Relaxed structures from a DFT study of an O vacancy holding one H in amorphous Ga-Zn oxide (Ga:Zn = 1:2)

They can include metastable forms and reference structures, such as a clean host or a free molecule. Learned potentials proposed many of the starting structures, and made any amorphous part.

A periodic cell (Ga24HO83Zn48, charge +1), relaxed in r2SCAN:
156
Lattice="12.6149 0 0 0 12.6149 0 0 0 12.6149" pbc="T T T"
O 7.855 10.691 0.009
Ga 1.313 7.245 0.051
Zn 6.228 1.256 0.242
Zn 4.071 5.726 0.363
O 11.272 0.479 0.508
O 4.609 0.036 0.657
O 0.926 3.453 0.748
Zn 11.952 2.356 0.768
O 1.487 0 0.94
Zn 6.686 4.039 0.891
O 8.527 4.557 0.98
Zn 10.652 6.888 0.987
O 12.422 7.777 0.957
O 8.298 0.765 1.122
O 9.141 8.089 1.127
O 4.125 9.592 1.095
O 2.54 6.705 1.295
Ga 8.085 11.539 1.641
Ga 3.104 0.325 1.694
O 5.047 4.693 1.709
Zn 5.001 10.983 1.894
Zn 12.44 12.571 1.902
O 6.278 2.303 2.12
O 3.145 2.124 2.287
Zn 3.258 8.456 2.261
Ga 1.47 2.94 2.438
O 9.373 10.706 2.635
O 12.522 1.973 2.662
Ga 4.702 3.071 2.654
Ga 0.114 8.386 2.68
O 6.591 11.469 2.7
Zn 8.832 5.112 2.801
Ga 9.414 8.825 2.764
O 10.372 6.242 2.946
Zn 7.95 1.887 3.035
O 1.635 9.302 2.951
Zn 2.155 6.091 3.139
O 3.266 11.79 3.117
Zn 5.196 5.75 3.377
O 11.178 8.986 3.39
O 1.625 4.334 3.606
O 3.817 7.063 3.581
O 12.518 11.901 3.685
O 7.123 5.755 3.769
O 0.486 6.918 3.847
Zn 10.894 10.887 3.829
O 8.903 3.506 4.025
Zn 1.641 10.919 4.02
O 4.549 4.016 4.207
O 8.326 0.635 4.37
Zn 12.341 1.076 4.411
Ga 11.442 6.199 4.426
O 8.527 8.436 4.387
Zn 6.69 12.222 4.491
Zn 4.157 11.992 4.822
Ga 7.256 7.231 4.867
O 11.618 4.379 4.993
O 1.14 2.124 5.193
Ga 0.812 3.925 5.208
Zn 3.789 8.094 5.205
Ga 10.199 3.205 5.351
Zn 7.642 4.368 5.409
O 3.857 10.027 5.413
Zn 0.714 7.961 5.635
O 10.961 1.541 5.726
O 5.751 7.918 5.671
Zn 9.42 0.136 5.831
O 0.74 9.905 5.792
O 10.386 10.971 5.755
Zn 8.818 9.722 5.881
O 7.322 10.932 5.897
O 2.502 12.285 5.933
Ga 4.756 3.678 5.974
O 11.517 7.168 6.001
Zn 5.705 9.882 6.042
O 6.458 2.951 6.082
Zn 5.375 0.965 6.16
O 7.539 6.134 6.42
O 2.406 7.371 6.357
Ga 2.212 1.373 6.493
O 3.842 2.243 6.663
O 9.192 3.693 6.845
O 1.407 4.603 6.773
O 4.474 5.28 6.801
Zn 2.431 10.511 6.794
Ga 11.912 10.538 6.769
Ga 2.742 5.804 7.186
Zn 5.747 6.653 7.335
Zn 7.812 2.308 7.357
Zn 8.885 6.935 7.431
Zn 11.988 1.349 7.484
O 8.547 0.479 7.571
O 12.578 12.044 7.634
O 8.681 8.834 7.681
Zn 7.08 11.609 7.816
O 5.63 0.285 7.921
Zn 11.58 7.352 7.896
O 1.245 1.887 7.994
O 5.78 10.036 7.978
O 11.368 9.386 8.129
H 3.967 2.361 8.37
O 2.676 9.636 8.468
Zn 1.05 3.899 8.625
Zn 10.027 4.171 8.619
O 10.073 6.264 8.678
O 10.654 1.964 8.792
O 5.269 7.642 8.922
Ga 4.416 9.334 8.927
O 2.625 5.447 9.015
Zn 7.089 8.92 9.03
Ga 9.669 9.89 9.043
O 7.111 2.361 9.144
Ga 9.48 0.605 9.179
O 11.846 4.253 9.347
O 10.41 11.611 9.261
Ga 5.675 1.249 9.439
O 4.072 2.334 9.361
O 7.959 10.7 9.427
Ga 12.21 11.833 9.444
O 0.058 7.303 9.5
O 5.908 4.983 9.743
Zn 2.065 1.349 9.783
Zn 4.096 4.373 9.96
Zn 1.934 6.936 9.984
Zn 11.844 2.503 10.344
Zn 12.037 8.956 10.253
Zn 2.249 10.245 10.296
O 12.607 0.692 10.445
Ga 7.084 3.721 10.35
O 8.794 4.42 10.361
Zn 9.374 6.933 10.39
O 1.294 3.026 10.457
Zn 11.944 5.756 10.516
Zn 6.028 6.718 10.584
O 7.665 7.821 10.616
O 10.111 8.878 10.591
O 0.346 10.591 10.603
O 2.621 12.312 10.621
O 4.315 10.039 10.671
O 8.856 0.634 10.904
O 5.95 0.253 10.962
Zn 7.572 11.717 11.034
O 2.172 8.289 11.37
Zn 4.328 11.89 11.438
O 0.98 5.761 11.594
O 3.535 4.306 11.801
Zn 0.988 12.346 11.791
O 6.605 2.961 11.944
Ga 1.757 4.077 11.864
O 10.489 5.968 11.861
O 10.519 2.798 12.105
Ga 9.514 4.379 12.064
Zn 4.203 8.683 12.052
Zn 8.542 8.964 12.091
O 5.104 7.055 12.168
Ga 9.659 1.044 12.475

A periodic cell (Ga24HO83Zn48, charge +1), relaxed in HSE06:
156
Lattice="12.6149 0 0 0 12.6149 0 0 0 12.6149" pbc="T T T"
O 7.859 10.698 0.003
Ga 1.312 7.236 0.053
Zn 6.223 1.259 0.243
Zn 4.07 5.721 0.361
O 11.254 0.496 0.521
O 4.597 0.035 0.654
O 0.916 3.453 0.748
Zn 11.927 2.374 0.79
O 1.487 0.003 0.929
Zn 6.686 4.029 0.895
O 12.422 7.773 0.95
O 8.524 4.562 0.982
Zn 10.649 6.889 0.99
O 8.295 0.762 1.114
O 9.135 8.085 1.138
O 4.174 9.556 1.123
O 2.532 6.699 1.297
Ga 8.086 11.538 1.633
Ga 3.096 0.337 1.686
O 5.043 4.686 1.709
Zn 4.99 10.999 1.894
Zn 12.445 12.582 1.888
O 6.275 2.303 2.126
O 3.143 2.13 2.279
Zn 3.251 8.446 2.265
Ga 1.47 2.947 2.43
O 9.372 10.708 2.626
O 12.531 1.977 2.664
Ga 4.701 3.071 2.652
Ga 0.104 8.378 2.67
O 6.596 11.461 2.687
Zn 8.832 5.118 2.804
Ga 9.406 8.836 2.764
O 1.621 9.297 2.927
Zn 7.954 1.888 3.037
O 10.386 6.227 2.95
Zn 2.149 6.088 3.141
O 3.253 11.797 3.103
Zn 5.196 5.742 3.372
O 11.172 8.982 3.374
O 1.624 4.329 3.606
O 3.814 7.054 3.584
O 12.509 11.906 3.671
O 7.122 5.768 3.768
O 0.482 6.923 3.841
Zn 10.895 10.878 3.828
O 8.91 3.515 4.035
Zn 1.625 10.913 3.986
O 4.557 4.005 4.207
O 8.337 0.639 4.369
Zn 12.348 1.078 4.408
Ga 11.451 6.195 4.428
O 8.525 8.439 4.386
Zn 6.717 12.202 4.478
Zn 4.135 11.989 4.814
Ga 7.257 7.235 4.863
O 11.625 4.378 4.996
O 1.142 2.123 5.202
Ga 0.815 3.919 5.207
Zn 3.795 8.083 5.208
Ga 10.205 3.21 5.356
Zn 7.651 4.371 5.416
O 3.86 10.021 5.405
Zn 0.716 7.959 5.633
O 10.967 1.549 5.721
O 5.757 7.916 5.669
Zn 9.427 0.145 5.833
O 0.733 9.905 5.792
O 10.391 10.972 5.753
Zn 8.82 9.726 5.883
O 7.32 10.925 5.9
Ga 4.76 3.678 5.973
O 11.53 7.152 6.007
O 2.508 12.294 5.953
O 6.461 2.965 6.089
Zn 5.701 9.876 6.057
Zn 5.37 0.967 6.17
O 7.548 6.142 6.412
O 2.406 7.358 6.355
Ga 2.219 1.379 6.497
O 3.843 2.253 6.667
O 9.202 3.693 6.849
O 1.411 4.597 6.768
O 4.468 5.278 6.796
Zn 2.434 10.505 6.78
Ga 11.911 10.538 6.771
Ga 2.739 5.795 7.184
Zn 5.745 6.647 7.322
Zn 7.811 2.317 7.367
Zn 8.893 6.942 7.42
Zn 11.992 1.344 7.482
O 8.558 0.489 7.574
O 12.569 12.038 7.64
O 8.688 8.836 7.685
Zn 7.085 11.615 7.81
O 5.646 0.296 7.928
Zn 11.573 7.358 7.907
O 1.248 1.885 7.993
O 5.777 10.05 7.987
O 11.365 9.39 8.126
H 3.974 2.358 8.371
O 2.695 9.631 8.459
Zn 1.046 3.897 8.623
Zn 10.025 4.181 8.629
O 10.064 6.271 8.681
O 10.664 1.951 8.795
O 5.302 7.657 8.909
Ga 4.426 9.334 8.932
O 2.623 5.449 9.01
Zn 7.097 8.932 9.031
Ga 9.672 9.891 9.047
O 7.101 2.373 9.148
Ga 9.491 0.598 9.177
O 11.844 4.251 9.349
O 10.416 11.607 9.267
Ga 5.68 1.254 9.443
O 4.075 2.328 9.357
O 7.97 10.708 9.42
Ga 12.21 11.832 9.446
O 0.047 7.306 9.514
Zn 2.06 1.348 9.783
O 5.9 4.982 9.764
Zn 4.09 4.366 9.969
Zn 1.916 6.929 9.99
Zn 11.846 2.495 10.339
Zn 12.031 8.96 10.268
Zn 2.256 10.245 10.273
O 12.613 0.684 10.446
Ga 7.077 3.725 10.357
O 8.785 4.416 10.371
Zn 9.378 6.947 10.395
O 1.288 3.023 10.461
Zn 11.941 5.751 10.521
Zn 6.032 6.728 10.58
O 7.669 7.829 10.623
O 10.111 8.885 10.592
O 0.355 10.591 10.595
O 2.623 12.307 10.616
O 4.31 10.032 10.672
O 8.869 0.636 10.898
O 5.952 0.254 10.959
Zn 7.585 11.724 11.029
O 2.166 8.279 11.378
Zn 4.333 11.891 11.426
O 0.974 5.755 11.6
O 3.517 4.302 11.805
Zn 0.996 12.324 11.782
O 6.596 2.962 11.944
Ga 1.745 4.072 11.865
O 10.48 5.967 11.862
O 10.506 2.806 12.117
Ga 9.505 4.384 12.067
O 5.086 7.048 12.15
Zn 4.189 8.683 12.064
Zn 8.524 8.961 12.107
Ga 9.653 1.051 12.473

A periodic cell (Ga24HO83Zn48, charge +1), relaxed in r2SCAN:
156
Lattice="12.6149 0 0 0 12.6149 0 0 0 12.6149" pbc="T T T"
O 7.916 10.748 0.021
Zn 5.909 1.41 0.071
Ga 1.303 7.25 0.051
O 11.395 0.468 0.448
Zn 4.051 5.776 0.419
O 4.544 0.042 0.612
Zn 12.019 2.357 0.754
O 0.952 3.5 0.79
O 1.488 0.028 0.9
Zn 6.676 4.104 0.865
O 12.407 7.784 0.948
O 8.533 4.512 0.988
Zn 10.638 6.91 0.978
O 4.157 9.582 1.14
O 9.128 8.111 1.156
O 8.607 0.753 1.317
O 2.507 6.721 1.322
Ga 3.076 0.326 1.694
O 5.064 4.722 1.728
Ga 8.134 11.546 1.661
Zn 5.024 11.019 1.849
Zn 12.478 12.546 1.898
O 6.265 2.272 1.988
O 3.164 2.124 2.29
Zn 3.279 8.449 2.308
Ga 1.489 2.94 2.463
Ga 4.732 3.071 2.626
O 12.548 1.956 2.667
Ga 0.121 8.355 2.676
O 6.593 11.594 2.662
Zn 8.044 1.941 2.798
Zn 8.834 5.106 2.806
Ga 9.401 8.771 2.83
O 9.282 10.67 2.789
O 10.357 6.25 2.944
O 1.631 9.28 2.959
O 3.209 11.774 3.096
Zn 2.152 6.059 3.161
Zn 5.222 5.748 3.423
O 11.184 8.963 3.382
O 3.806 7.018 3.594
O 1.665 4.293 3.673
O 12.498 11.882 3.677
O 0.476 6.885 3.84
Zn 10.911 10.839 3.842
O 7.167 5.715 3.856
O 8.904 3.439 3.952
Zn 1.602 10.877 4.045
O 4.649 3.984 4.195
Zn 12.28 1.051 4.402
Ga 11.427 6.193 4.427
O 8.598 8.33 4.481
Zn 6.512 12.142 4.496
O 8.026 0.897 4.563
Zn 4.052 11.899 4.808
O 11.591 4.362 4.976
Ga 7.23 7.207 4.962
H 7.558 1.607 5.053
Ga 0.782 3.905 5.243
Zn 3.83 8.033 5.248
O 0.988 2.092 5.304
Ga 10.179 3.183 5.314
Zn 7.628 4.386 5.412
O 3.786 9.989 5.435
O 5.764 8.07 5.466
Zn 0.73 7.919 5.644
O 10.839 1.476 5.683
O 0.69 9.868 5.797
O 10.344 10.969 5.753
Zn 9.345 0.062 5.928
Zn 8.78 9.694 5.893
O 7.363 11.007 5.907
O 2.432 12.249 5.949
O 6.522 2.886 6.032
Ga 4.779 3.576 5.955
O 11.531 7.142 6.005
Zn 5.696 9.914 6.025
Zn 5.195 0.772 6.248
O 3.806 2.137 6.441
O 2.418 7.315 6.354
Ga 2.16 1.343 6.528
O 7.417 6.111 6.551
O 9.173 3.719 6.796
O 1.389 4.588 6.797
O 4.486 5.173 6.81
Zn 2.385 10.467 6.809
Ga 11.873 10.521 6.774
Ga 2.762 5.752 7.186
Zn 7.811 2.348 7.416
Zn 11.971 1.355 7.47
Zn 8.813 6.947 7.48
O 8.49 0.497 7.627
O 12.526 12.046 7.609
O 8.639 8.845 7.708
Zn 5.813 6.142 7.843
Zn 11.555 7.337 7.894
Zn 7.039 11.609 7.888
O 5.572 0.246 7.998
O 1.228 1.875 8.037
O 5.751 10.032 7.954
O 11.318 9.374 8.126
O 2.648 9.587 8.477
Zn 10.042 4.173 8.592
O 10.607 2.004 8.748
Zn 1.075 3.876 8.652
O 10.042 6.258 8.678
Ga 4.397 9.316 8.915
O 2.647 5.444 9.023
O 5.296 7.654 8.987
Zn 7.048 8.904 9.04
O 7.032 2.403 9.138
Ga 9.628 9.895 9.066
Ga 9.476 0.629 9.213
O 10.368 11.617 9.235
O 11.85 4.263 9.333
Ga 5.527 1.346 9.428
Ga 12.182 11.832 9.426
O 0.045 7.297 9.49
O 7.912 10.686 9.482
O 4.032 2.355 9.602
O 5.909 5.086 9.636
Zn 2.289 1.459 9.762
Zn 4.081 4.258 9.968
Zn 1.929 6.934 9.975
Zn 12.024 8.953 10.228
Zn 11.86 2.515 10.313
Ga 7.059 3.779 10.306
Zn 2.22 10.266 10.284
O 12.467 0.691 10.435
O 8.782 4.413 10.368
Zn 9.372 6.938 10.406
O 1.269 3.013 10.512
Zn 11.938 5.755 10.515
O 10.1 8.882 10.604
O 0.32 10.584 10.561
O 2.572 12.317 10.585
Zn 6 6.777 10.694
O 7.668 7.82 10.657
O 4.299 10.04 10.66
O 5.925 0.297 10.951
O 8.861 0.671 10.95
Zn 7.536 11.775 11.053
O 2.18 8.281 11.375
Zn 4.293 11.903 11.366
O 0.957 5.771 11.598
Zn 0.954 12.482 11.744
O 3.528 4.403 11.82
O 6.463 3.097 11.887
Ga 1.762 4.103 11.879
O 10.474 5.966 11.865
O 10.552 2.805 12.125
Ga 9.524 4.364 12.065
Zn 4.166 8.712 12.069
Zn 8.549 8.989 12.105
O 5.131 7.11 12.286
Ga 9.76 1.029 12.485

A periodic cell (Ga24HO83Zn48, charge +1), relaxed in HSE06:
156
Lattice="12.6149 0 0 0 12.6149 0 0 0 12.6149" pbc="T T T"
O 7.919 10.754 0.024
Zn 5.898 1.414 0.068
Ga 1.301 7.239 0.052
Zn 4.048 5.771 0.415
O 11.379 0.481 0.459
O 4.532 0.041 0.612
Zn 11.998 2.37 0.773
O 0.944 3.498 0.789
O 1.488 0.034 0.89
Zn 6.673 4.098 0.86
O 12.406 7.775 0.942
O 8.524 4.529 0.984
Zn 10.634 6.907 0.984
O 9.123 8.108 1.168
O 4.205 9.55 1.165
O 8.609 0.752 1.319
O 2.5 6.713 1.323
Ga 3.067 0.335 1.687
O 5.062 4.718 1.726
Ga 8.137 11.548 1.66
Zn 5.019 11.031 1.846
Zn 12.483 12.555 1.886
O 6.26 2.276 1.985
O 3.162 2.13 2.281
Zn 3.274 8.439 2.309
Ga 1.489 2.945 2.453
Ga 4.729 3.074 2.62
O 12.557 1.958 2.669
Ga 0.111 8.344 2.666
O 6.599 11.593 2.656
Zn 8.037 1.934 2.804
Zn 8.836 5.108 2.806
Ga 9.394 8.781 2.831
O 9.286 10.672 2.782
O 10.371 6.233 2.949
O 1.617 9.273 2.932
O 3.194 11.781 3.084
Zn 2.148 6.057 3.164
Zn 5.225 5.742 3.416
O 11.179 8.959 3.367
O 3.804 7.01 3.595
O 1.66 4.287 3.67
O 12.49 11.883 3.663
O 0.473 6.889 3.837
Zn 10.913 10.827 3.846
O 7.168 5.725 3.858
O 8.912 3.444 3.955
Zn 1.586 10.865 4.012
O 4.655 3.976 4.19
Zn 12.289 1.05 4.399
Ga 11.437 6.187 4.431
O 8.595 8.335 4.48
Zn 6.53 12.132 4.492
O 8.022 0.911 4.573
Zn 4.029 11.891 4.799
O 11.598 4.359 4.979
Ga 7.232 7.211 4.96
H 7.547 1.614 5.058
Ga 0.785 3.897 5.24
Zn 3.835 8.021 5.25
O 0.988 2.088 5.314
Ga 10.183 3.187 5.313
Zn 7.639 4.392 5.415
O 3.783 9.981 5.425
O 5.769 8.066 5.463
Zn 0.733 7.918 5.644
O 10.843 1.483 5.674
O 0.684 9.87 5.796
O 10.348 10.974 5.753
Zn 9.355 0.075 5.933
Ga 4.787 3.575 5.948
Zn 8.781 9.7 5.895
O 7.356 10.999 5.91
O 6.529 2.902 6.031
O 11.543 7.127 6.011
Zn 5.687 9.901 6.04
O 2.45 12.26 5.98
Zn 5.177 0.763 6.267
O 3.808 2.147 6.436
O 2.418 7.302 6.353
Ga 2.168 1.352 6.533
O 7.424 6.12 6.547
O 9.183 3.718 6.796
O 1.395 4.58 6.787
O 4.483 5.165 6.808
Zn 2.389 10.461 6.798
Ga 11.873 10.523 6.777
Ga 2.761 5.741 7.182
Zn 7.809 2.35 7.417
Zn 11.978 1.352 7.468
Zn 8.817 6.955 7.474
O 8.5 0.504 7.631
O 12.517 12.042 7.615
O 8.646 8.849 7.713
Zn 5.809 6.131 7.843
Zn 11.549 7.345 7.903
Zn 7.041 11.61 7.883
O 5.584 0.253 8.011
O 1.233 1.876 8.038
O 5.747 10.039 7.965
O 11.316 9.379 8.124
O 2.664 9.583 8.471
Zn 1.075 3.877 8.649
Zn 10.044 4.182 8.597
O 10.616 1.995 8.748
O 10.035 6.266 8.681
Ga 4.403 9.313 8.923
O 2.642 5.444 9.016
O 5.315 7.662 8.976
Zn 7.054 8.917 9.041
O 7.03 2.413 9.138
Ga 9.63 9.897 9.071
Ga 9.486 0.625 9.213
O 10.37 11.614 9.238
O 11.851 4.26 9.335
Ga 5.538 1.35 9.436
Ga 12.178 11.832 9.428
O 0.036 7.301 9.504
O 7.92 10.695 9.478
O 4.043 2.352 9.608
O 5.908 5.086 9.639
Zn 2.298 1.464 9.761
Zn 4.079 4.255 9.977
Zn 1.914 6.926 9.98
Zn 12.019 8.959 10.24
Zn 11.866 2.507 10.305
Ga 7.056 3.783 10.305
Zn 2.227 10.272 10.261
O 12.463 0.681 10.441
O 8.776 4.41 10.375
Zn 9.378 6.953 10.41
O 1.267 3.009 10.514
Zn 11.935 5.751 10.519
O 10.1 8.893 10.606
O 0.328 10.586 10.552
O 2.577 12.317 10.58
Zn 6.009 6.789 10.684
O 7.674 7.83 10.662
O 4.295 10.033 10.663
O 8.875 0.67 10.948
O 5.928 0.299 10.956
Zn 7.549 11.779 11.053
O 2.175 8.268 11.384
Zn 4.297 11.902 11.357
O 0.952 5.764 11.602
Zn 0.961 12.46 11.733
O 3.511 4.398 11.823
O 6.454 3.102 11.879
Ga 1.751 4.097 11.879
O 10.467 5.966 11.865
O 10.536 2.814 12.142
Ga 9.515 4.37 12.067
Zn 4.153 8.71 12.083
Zn 8.539 8.99 12.12
O 5.116 7.099 12.262
Ga 9.755 1.037 12.487

A periodic cell (Ga24HO83Zn48, charge +1), relaxed in r2SCAN:
156
Lattice="12.6149 0 0 0 12.6149 0 0 0 12.6149" pbc="T T T"
Ga 1.318 7.219 0.102
O 7.906 10.783 0.057
O 11.419 0.434 0.41
Zn 4.071 5.692 0.441
O 4.498 0.117 0.543
Zn 12.033 2.327 0.764
O 0.966 3.454 0.814
Zn 6.705 4.126 0.849
O 8.539 4.5 1.02
Zn 10.657 6.91 1.006
O 12.433 7.773 1.002
O 1.467 12.597 0.957
O 9.135 8.101 1.158
O 4.286 9.541 1.177
O 2.56 6.709 1.347
O 8.685 0.83 1.386
Ga 3.061 0.327 1.701
Ga 8.138 11.644 1.677
O 5.114 4.573 1.766
Zn 5.026 11.046 1.885
Zn 12.427 12.537 1.927
Zn 3.272 8.491 2.32
H 6.146 1.073 2.406
O 3.133 2.103 2.359
O 6.233 2.06 2.424
Ga 1.454 2.932 2.516
O 6.537 11.894 2.579
O 12.504 1.953 2.685
Ga 0.121 8.408 2.721
Ga 4.677 3.031 2.779
Zn 8.852 5.118 2.836
Ga 9.389 8.802 2.815
O 9.233 10.682 2.784
O 10.381 6.252 2.975
O 1.642 9.337 2.975
Zn 8.325 1.863 3.065
O 3.32 11.76 3.076
Zn 2.16 6.098 3.188
Zn 5.214 5.738 3.413
O 11.165 9.011 3.384
O 3.84 7.054 3.609
O 1.63 4.342 3.659
O 12.483 11.885 3.71
O 7.144 5.725 3.808
O 0.488 6.935 3.882
Zn 10.845 10.89 3.872
O 8.969 3.501 4.049
Zn 1.632 10.938 4.093
O 4.557 4.053 4.267
Zn 12.319 1.061 4.442
O 8.532 8.384 4.447
O 8.348 0.652 4.51
Ga 11.452 6.191 4.46
Zn 6.734 12.217 4.536
Zn 4.166 11.926 4.816
Ga 7.255 7.189 4.935
O 11.631 4.376 5.035
O 1.13 2.109 5.189
Ga 0.824 3.909 5.264
Zn 3.801 8.042 5.263
Ga 10.23 3.196 5.423
Zn 7.649 4.327 5.445
O 3.852 9.986 5.442
Zn 0.722 7.923 5.701
O 5.753 7.877 5.737
O 10.978 1.528 5.79
O 0.723 9.861 5.833
O 10.373 10.933 5.807
Zn 9.459 0.109 5.935
Zn 8.805 9.69 5.932
O 7.303 10.888 5.912
O 2.435 12.226 5.856
Ga 4.742 3.657 6.04
O 11.518 7.145 6.045
Zn 5.364 0.96 6.068
O 6.454 2.933 6.101
Zn 5.691 9.847 6.1
O 2.414 7.33 6.407
Ga 2.208 1.329 6.482
O 3.833 2.155 6.466
O 7.537 6.09 6.476
O 1.409 4.581 6.827
Zn 2.418 10.489 6.817
Ga 11.899 10.49 6.812
O 9.177 3.667 6.879
O 4.47 5.25 6.869
Ga 2.743 5.773 7.263
Zn 7.792 2.252 7.373
Zn 5.754 6.596 7.414
Zn 8.858 6.916 7.504
O 8.54 0.442 7.646
Zn 12.008 1.322 7.559
O 8.651 8.815 7.739
O 12.564 12 7.66
O 5.602 0.252 7.814
Zn 11.558 7.312 7.945
Zn 7.058 11.595 7.854
O 1.265 1.85 7.998
O 5.761 10.013 8.032
O 11.334 9.351 8.174
O 2.659 9.616 8.492
Zn 1.078 3.847 8.672
Zn 10.023 4.125 8.663
O 10.046 6.237 8.749
O 10.628 1.961 8.822
O 5.257 7.608 8.979
Ga 4.39 9.284 8.957
O 7.025 2.318 9.136
O 2.62 5.399 9.082
Zn 7.064 8.915 9.104
Ga 9.642 9.887 9.089
Ga 9.475 0.595 9.251
Ga 5.483 1.28 9.278
O 10.396 11.597 9.316
O 11.854 4.239 9.359
O 0.05 7.276 9.545
O 7.936 10.697 9.483
Ga 12.21 11.79 9.471
O 4.014 2.264 9.68
Zn 2.232 1.383 9.781
O 5.881 4.969 9.782
Zn 4.09 4.202 9.991
Zn 1.925 6.884 10.044
Ga 7.054 3.684 10.319
Zn 12.001 8.92 10.287
Zn 2.196 10.176 10.334
O 12.58 0.678 10.413
Zn 11.87 2.486 10.357
O 8.777 4.33 10.407
Zn 9.352 6.951 10.448
O 1.275 2.991 10.521
Zn 11.937 5.722 10.549
Zn 6 6.686 10.648
O 10.078 8.876 10.645
O 0.305 10.541 10.641
O 2.545 12.23 10.607
O 7.634 7.822 10.691
O 4.305 9.944 10.713
O 5.864 0.181 10.789
O 8.845 0.668 10.986
Zn 7.533 11.768 11.061
Zn 4.267 11.805 11.33
O 2.2 8.245 11.423
O 0.961 5.737 11.653
Zn 0.941 12.406 11.796
Ga 1.767 4.059 11.904
O 3.542 4.3 11.876
O 10.467 5.957 11.894
O 6.544 2.989 11.971
O 10.577 2.798 12.143
Ga 9.534 4.346 12.09
Zn 4.239 8.624 12.122
Zn 8.531 9.013 12.137
Zn 5.632 1.424 12.327
O 5.17 7.003 12.297
Ga 9.764 1.038 12.508

A periodic cell (Ga24HO83Zn48, charge +1), relaxed in HSE06:
156
Lattice="12.6149 0 0 0 12.6149 0 0 0 12.6149" pbc="T T T"
Ga 1.317 7.214 0.101
O 7.907 10.788 0.057
O 11.402 0.449 0.423
Zn 4.065 5.693 0.438
O 4.488 0.115 0.542
Zn 12.013 2.338 0.779
O 0.958 3.454 0.81
Zn 6.7 4.142 0.835
O 1.469 12.605 0.943
O 8.533 4.518 1.016
Zn 10.656 6.91 1.016
O 12.435 7.773 0.997
O 9.13 8.099 1.169
O 4.321 9.515 1.204
O 2.551 6.708 1.348
O 8.678 0.83 1.382
Ga 3.055 0.34 1.693
Ga 8.136 11.647 1.672
O 5.111 4.566 1.764
Zn 5.008 11.06 1.888
Zn 12.437 12.545 1.914
O 3.131 2.112 2.348
Zn 3.266 8.488 2.326
H 6.136 1.061 2.424
O 6.22 2.044 2.44
Ga 1.454 2.941 2.505
O 6.54 11.888 2.574
O 12.513 1.958 2.685
Ga 0.114 8.405 2.712
Ga 4.676 3.029 2.775
Zn 8.851 5.118 2.839
Ga 9.379 8.817 2.813
O 9.236 10.687 2.774
O 10.394 6.232 2.977
O 1.63 9.335 2.966
Zn 8.32 1.857 3.072
O 3.31 11.77 3.061
Zn 2.153 6.098 3.189
Zn 5.214 5.731 3.408
O 11.159 9.008 3.367
O 3.837 7.047 3.608
O 1.627 4.338 3.658
O 12.472 11.889 3.697
O 7.143 5.738 3.804
O 0.483 6.94 3.876
Zn 10.847 10.878 3.876
O 8.972 3.504 4.057
Zn 1.617 10.938 4.08
O 4.566 4.044 4.263
Zn 12.322 1.065 4.435
O 8.528 8.388 4.441
O 8.363 0.65 4.511
Ga 11.459 6.186 4.46
Zn 6.758 12.201 4.528
Zn 4.145 11.923 4.809
Ga 7.258 7.193 4.929
O 11.636 4.374 5.036
O 1.127 2.107 5.195
Ga 0.824 3.902 5.259
Zn 3.804 8.033 5.262
Ga 10.233 3.2 5.426
O 3.854 9.979 5.436
Zn 7.657 4.328 5.452
Zn 0.722 7.92 5.698
O 5.757 7.872 5.731
O 10.982 1.536 5.785
O 0.714 9.858 5.84
O 10.378 10.931 5.808
Zn 9.467 0.116 5.943
Zn 8.805 9.691 5.934
O 7.3 10.88 5.916
O 2.427 12.226 5.86
Ga 4.744 3.654 6.034
O 11.528 7.127 6.049
Zn 5.361 0.961 6.079
O 6.455 2.945 6.11
Zn 5.686 9.839 6.114
O 2.413 7.317 6.402
Ga 2.21 1.329 6.477
O 3.829 2.159 6.454
O 7.545 6.097 6.466
O 1.411 4.574 6.818
Zn 2.421 10.476 6.807
Ga 11.897 10.49 6.818
O 9.187 3.667 6.881
O 4.463 5.242 6.865
Ga 2.738 5.762 7.257
Zn 7.792 2.26 7.384
Zn 5.748 6.591 7.397
Zn 8.861 6.92 7.498
Zn 12.013 1.318 7.558
O 8.549 0.45 7.652
O 8.656 8.815 7.743
O 12.552 11.995 7.668
O 5.615 0.265 7.824
Zn 7.06 11.599 7.848
O 1.272 1.845 7.994
Zn 11.553 7.317 7.954
O 5.757 10.024 8.04
O 11.329 9.353 8.174
O 2.678 9.607 8.487
Zn 1.077 3.846 8.669
Zn 10.024 4.133 8.673
O 10.636 1.953 8.825
O 10.039 6.244 8.751
O 5.289 7.62 8.966
Ga 4.401 9.282 8.963
O 7.026 2.328 9.145
O 2.614 5.401 9.074
Zn 7.072 8.924 9.103
Ga 9.644 9.887 9.094
Ga 9.487 0.591 9.251
Ga 5.495 1.285 9.286
O 10.399 11.593 9.32
O 11.854 4.237 9.363
O 7.945 10.702 9.477
Ga 12.206 11.792 9.476
O 0.04 7.28 9.557
O 4.026 2.262 9.682
Zn 2.243 1.388 9.774
O 5.88 4.967 9.801
Zn 4.09 4.2 10.001
Zn 1.909 6.878 10.047
Ga 7.053 3.687 10.327
Zn 11.995 8.926 10.298
Zn 2.204 10.174 10.315
O 12.576 0.67 10.422
Zn 11.874 2.48 10.353
O 8.772 4.33 10.417
O 1.274 2.987 10.521
Zn 9.357 6.961 10.453
Zn 11.934 5.72 10.553
Zn 6.006 6.696 10.643
O 10.078 8.883 10.647
O 0.314 10.542 10.632
O 2.552 12.228 10.594
O 7.641 7.829 10.697
O 4.304 9.937 10.716
O 5.87 0.182 10.792
O 8.86 0.665 10.983
Zn 7.549 11.77 11.056
Zn 4.273 11.805 11.318
O 2.197 8.236 11.429
O 0.957 5.734 11.657
Zn 0.957 12.386 11.783
Ga 1.756 4.055 11.901
O 3.524 4.303 11.878
O 10.463 5.957 11.896
O 6.54 2.99 11.973
Ga 9.529 4.353 12.094
Zn 4.234 8.627 12.139
O 10.563 2.806 12.156
Zn 8.519 9.011 12.151
Zn 5.638 1.416 12.328
O 5.16 6.996 12.284
Ga 9.758 1.046 12.51
